Relaxed point defects in Ti3Cu3NiW2 (I4mm)

Each is one defect in a periodic cell, named by the atoms that it adds and removes. Nearby atoms may have rearranged, and its site needn't be the most stable one. Unless it was free, the lattice is the bulk crystal's, which may come from another functional.

One Ti vacancy (Cu27Ni9Ti26W18), relaxed in r2SCAN:
80
Lattice="9.3973 0 0 -4.6987 -4.6987 12.7858 0 -18.7946 25.5716" pbc="T T T"
Ti 1.542 -1.569 4.059
Ti 4.692 -1.581 4.063
Ti 7.808 -1.589 4.053
Ni 6.242 -3.155 5.273
Ni -0.014 -3.144 5.28
Ni 3.119 -3.142 5.268
Cu 1.563 -4.708 6.621
Cu 4.676 -4.721 6.612
Cu 7.814 -4.712 6.619
Ti -0.01 -3.144 7.989
Ti 3.122 -3.141 8.003
Ti 6.251 -3.146 8.001
W -1.571 -4.709 9.63
W 1.557 -4.707 9.625
W 4.697 -4.699 9.609
W 3.129 -6.268 11.112
W 0 -6.27 11.156
W 6.245 -6.262 11.155
Ti 7.807 -7.823 12.748
Cu 4.687 -4.71 12.742
Ti 1.594 -7.803 12.763
Ti 4.63 -7.72 12.804
Ti 1.677 -4.767 12.804
Ti -1.6 -4.7 12.762
Cu -0.017 -9.414 14.171
Cu 3.134 -9.414 14.179
Cu 6.234 -9.382 14.161
Cu -0.017 -6.262 14.179
Cu -3.135 -6.239 14.172
Cu 1.565 -10.99 15.425
Cu 4.702 -10.955 15.441
Cu 7.781 -11.013 15.413
Cu -1.593 -7.832 15.425
Cu 1.572 -7.824 15.414
Cu 4.677 -7.836 15.443
Ti -0.021 -9.418 16.841
Ti 3.117 -9.403 16.849
Ti 6.254 -9.408 16.856
Ni -1.604 -11.001 18.053
Ni 1.556 -10.977 18.054
Ni 4.697 -10.967 18.058
Cu 6.241 -12.553 19.399
Cu -0.01 -12.533 19.407
Cu 3.121 -12.535 19.4
Ti 1.554 -14.105 20.775
Ti 4.678 -14.116 20.784
Ti 7.819 -14.11 20.772
Ti -1.585 -10.982 20.786
Ti 1.557 -10.974 20.788
Ti 4.684 -10.975 20.772
W -0.011 -15.666 22.416
W 3.124 -15.67 22.393
W 6.252 -15.671 22.397
W -3.152 -12.549 22.388
W -0.009 -12.539 22.411
W 3.123 -12.542 22.397
W 1.563 -17.231 23.926
W 4.706 -17.25 23.945
W 7.833 -17.247 23.941
W -1.571 -14.095 23.942
W 1.544 -14.089 23.945
W 4.692 -14.102 23.937
Ti -0.002 -15.695 25.548
Ti 3.107 -15.687 25.539
Ti 6.272 -15.686 25.533
Cu 1.496 -17.299 26.947
Cu 4.714 -17.259 26.947
Cu -1.541 -17.231 26.958
Cu -0.098 -18.892 28.124
Cu 3.141 -18.791 28.227
Cu 6.259 -18.816 28.228
Ti -1.57 -17.252 29.63
Ti 1.52 -17.274 29.627
Ti 4.688 -17.238 29.642
Ni -0.037 -18.831 30.836
Ni 3.129 -18.796 30.844
Ni -3.144 -18.808 30.852
Cu -1.59 -20.384 32.184
Cu 1.56 -20.372 32.186
Cu 4.684 -20.377 32.191

One W vacancy (Cu27Ni9Ti27W17), relaxed in r2SCAN:
80
Lattice="9.3973 0 0 -4.6987 -4.6987 12.7858 0 -18.7946 25.5716" pbc="T T T"
Ti 1.564 -1.564 4.039
Ti 7.834 -1.564 4.039
Ti 4.699 -1.567 4.05
Ni 0 -3.116 5.253
Ni 3.085 -3.085 5.273
Ni 6.312 -3.085 5.273
Cu 1.545 -4.699 6.58
Cu 7.852 -4.699 6.58
Ti 3.161 -3.161 7.907
Ti 6.236 -3.161 7.907
Ti 0 -3.135 7.959
W -1.603 -4.699 9.565
W 1.602 -4.699 9.565
Cu 4.699 -4.699 9.566
W 0 -6.26 11.106
W 3.134 -6.263 11.108
W 6.263 -6.263 11.108
Ti 1.555 -7.842 12.749
Ti 4.699 -7.828 12.724
Ti 7.842 -7.842 12.749
Ti -1.57 -4.699 12.724
Ti 1.569 -4.699 12.724
Ti 4.699 -4.699 12.721
Cu 0 -9.397 14.203
Cu 3.136 -9.397 14.158
Cu 6.261 -9.397 14.158
Cu -3.118 -6.279 14.156
Cu 0 -6.261 14.158
Cu 3.118 -6.279 14.156
Cu 4.699 -10.964 15.407
Cu 1.538 -10.935 15.44
Cu 7.859 -10.935 15.44
Cu -1.538 -7.859 15.44
Cu 1.538 -7.859 15.44
Cu 4.699 -7.83 15.407
Ti 3.131 -9.397 16.836
Ti 6.266 -9.397 16.836
Ti 0 -9.397 17.044
Ni 4.699 -10.98 18.038
Ni -1.614 -11.011 18.058
Ni 1.614 -11.011 18.058
Cu 0 -12.551 19.366
Cu 3.139 -12.536 19.391
Cu 6.258 -12.536 19.391
Ti 1.564 -14.096 20.744
Ti 7.833 -14.096 20.744
Ti 4.699 -10.961 20.744
Ti -1.538 -10.935 20.692
Ti 1.538 -10.935 20.692
Ti 4.699 -14.096 20.762
W 0 -15.698 22.351
W 3.121 -15.674 22.363
W 6.276 -15.674 22.363
W -3.121 -12.518 22.363
W 0 -12.493 22.351
W 3.121 -12.518 22.363
W 1.564 -17.23 23.894
W 4.699 -17.233 23.892
W 7.833 -17.23 23.894
W -1.562 -14.096 23.892
W 1.562 -14.096 23.892
W 4.699 -14.096 23.911
Ti 0 -15.665 25.509
Ti 3.143 -15.651 25.534
Ti 6.254 -15.651 25.534
Cu -1.581 -17.214 26.942
Cu 1.581 -17.214 26.942
Cu 4.699 -17.232 26.943
Cu 0 -18.794 28.177
Cu 3.132 -18.794 28.193
Cu 6.265 -18.794 28.193
Ti -1.564 -17.231 29.61
Ti 1.564 -17.231 29.61
Ti 4.699 -17.227 29.622
Ni -3.116 -18.794 30.824
Ni 0 -18.794 30.823
Ni 3.116 -18.794 30.824
Cu -1.56 -20.354 32.177
Cu 1.56 -20.354 32.177
Cu 4.699 -20.339 32.152

One Ni vacancy (Cu27Ni8Ti27W18), relaxed in r2SCAN:
80
Lattice="9.3973 0 0 -4.6987 -4.6987 12.7858 0 -18.7946 25.5716" pbc="T T T"
Ti 4.699 -1.569 4.052
Ti 1.547 -1.547 4.087
Ti 7.85 -1.547 4.087
Ni 0 -3.133 5.275
Ni 3.132 -3.132 5.255
Ni 6.265 -3.132 5.255
Cu 1.575 -4.699 6.602
Cu 4.699 -4.699 6.599
Cu 7.823 -4.699 6.602
Ti 0 -3.133 7.968
Ti 3.131 -3.131 7.974
Ti 6.266 -3.131 7.974
W -1.566 -4.699 9.596
W 1.566 -4.699 9.596
W 4.699 -4.699 9.593
W 0 -6.265 11.136
W 3.132 -6.265 11.134
W 6.265 -6.265 11.134
Ti 1.566 -7.831 12.744
Ti 4.699 -7.829 12.743
Ti 7.831 -7.831 12.744
Ti -1.568 -4.699 12.743
Ti 1.568 -4.699 12.743
Ti 4.699 -4.699 12.737
Cu 0 -9.397 14.183
Cu 3.134 -9.397 14.172
Cu 6.263 -9.397 14.172
Cu -3.135 -6.262 14.177
Cu 0 -6.263 14.172
Cu 3.135 -6.262 14.177
Cu 1.584 -10.981 15.43
Cu 4.699 -10.97 15.434
Cu 7.814 -10.981 15.43
Cu -1.584 -7.814 15.43
Cu 1.584 -7.814 15.43
Cu 4.699 -7.824 15.434
Ti 0 -9.397 16.836
Ti 3.13 -9.397 16.838
Ti 6.267 -9.397 16.838
Ni -1.567 -10.964 18.041
Ni 1.567 -10.964 18.041
Ni 4.699 -10.962 18.06
Cu 0 -12.521 19.388
Cu 3.138 -12.535 19.392
Cu 6.259 -12.535 19.392
Ti 1.566 -14.096 20.754
Ti 4.699 -14.096 20.761
Ti 7.832 -14.096 20.754
Ti -1.567 -10.965 20.76
Ti 1.567 -10.965 20.76
Ti 4.699 -10.963 20.754
W 0 -15.662 22.382
W 3.134 -15.661 22.381
W 6.263 -15.661 22.381
W -3.134 -12.531 22.381
W 0 -12.53 22.382
W 3.134 -12.531 22.381
W 1.567 -17.228 23.92
W 4.699 -17.228 23.922
W 7.831 -17.228 23.92
W -1.566 -14.096 23.922
W 1.566 -14.096 23.922
W 4.699 -14.096 23.921
Ti 0 -15.664 25.529
Ti 3.132 -15.662 25.53
Ti 6.265 -15.662 25.53
Cu -1.563 -17.231 26.962
Cu 1.563 -17.231 26.962
Cu 4.699 -17.23 26.957
Cu 0 -18.795 28.226
Cu 3.125 -18.795 28.22
Cu 6.272 -18.795 28.22
Ti 4.699 -17.226 29.623
Ti -1.547 -17.247 29.658
Ti 1.547 -17.247 29.658
Ni -3.133 -18.795 30.846
Ni 3.133 -18.795 30.846
Cu -1.561 -20.355 32.177
Cu 1.561 -20.355 32.177
Cu 4.699 -20.369 32.174

One Cu vacancy (Cu26Ni9Ti27W18), relaxed in r2SCAN:
80
Lattice="9.3973 0 0 -4.6987 -4.6987 12.7858 0 -18.7946 25.5716" pbc="T T T"
Ti 1.564 -1.564 4.059
Ti 4.699 -1.572 4.07
Ti 7.833 -1.564 4.059
Ni 0 -3.123 5.266
Ni 3.08 -3.08 5.279
Ni 6.318 -3.08 5.279
Cu 1.545 -4.699 6.6
Cu 7.852 -4.699 6.6
Ti 3.176 -3.176 7.938
Ti 6.221 -3.176 7.938
Ti 0 -3.132 7.978
W -1.575 -4.699 9.588
W 1.575 -4.699 9.588
W 4.699 -4.699 9.635
W 0 -6.265 11.128
W 3.128 -6.269 11.141
W 6.269 -6.269 11.141
Ti 1.562 -7.835 12.742
Ti 4.699 -7.837 12.742
Ti 7.835 -7.835 12.742
Ti -1.56 -4.699 12.742
Ti 1.56 -4.699 12.742
Ti 4.699 -4.699 12.75
Cu 0 -9.397 14.199
Cu 3.129 -9.397 14.174
Cu 6.269 -9.397 14.174
Cu -3.119 -6.278 14.176
Cu 0 -6.269 14.174
Cu 3.119 -6.278 14.176
Cu 4.699 -10.959 15.427
Cu 4.699 -7.836 15.427
Cu 1.534 -10.931 15.454
Cu 7.863 -10.931 15.454
Cu -1.534 -7.863 15.454
Cu 1.534 -7.863 15.454
Ti 3.127 -9.397 16.856
Ti 6.271 -9.397 16.856
Ti 0 -9.397 17.062
Ni -1.619 -11.016 18.065
Ni 1.619 -11.016 18.065
Ni 4.699 -10.973 18.052
Cu 0 -12.551 19.386
Cu 3.138 -12.535 19.407
Cu 6.259 -12.535 19.407
Ti -1.522 -10.92 20.724
Ti 1.522 -10.92 20.724
Ti 1.567 -14.096 20.764
Ti 4.699 -14.096 20.771
Ti 7.831 -14.096 20.764
Ti 4.699 -10.964 20.764
W 0 -15.671 22.374
W 3.126 -15.669 22.376
W 6.271 -15.669 22.376
W -3.126 -12.523 22.376
W 0 -12.521 22.374
W 3.126 -12.523 22.376
W 1.571 -17.224 23.927
W 4.699 -17.229 23.914
W 7.827 -17.224 23.927
W -1.566 -14.096 23.914
W 1.566 -14.096 23.914
W 4.699 -14.096 23.921
Ti 0 -15.656 25.528
Ti 3.136 -15.658 25.528
Ti 6.261 -15.658 25.528
Cu -1.58 -17.215 26.962
Cu 1.58 -17.215 26.962
Cu 4.699 -17.225 26.96
Cu 0 -18.795 28.203
Cu 3.137 -18.795 28.213
Cu 6.26 -18.795 28.213
Ti -1.564 -17.23 29.63
Ti 1.564 -17.23 29.63
Ti 4.699 -17.223 29.642
Ni -3.123 -18.795 30.838
Ni 0 -18.795 30.838
Ni 3.123 -18.795 30.838
Cu -1.561 -20.355 32.193
Cu 1.561 -20.355 32.193
Cu 4.699 -20.34 32.172
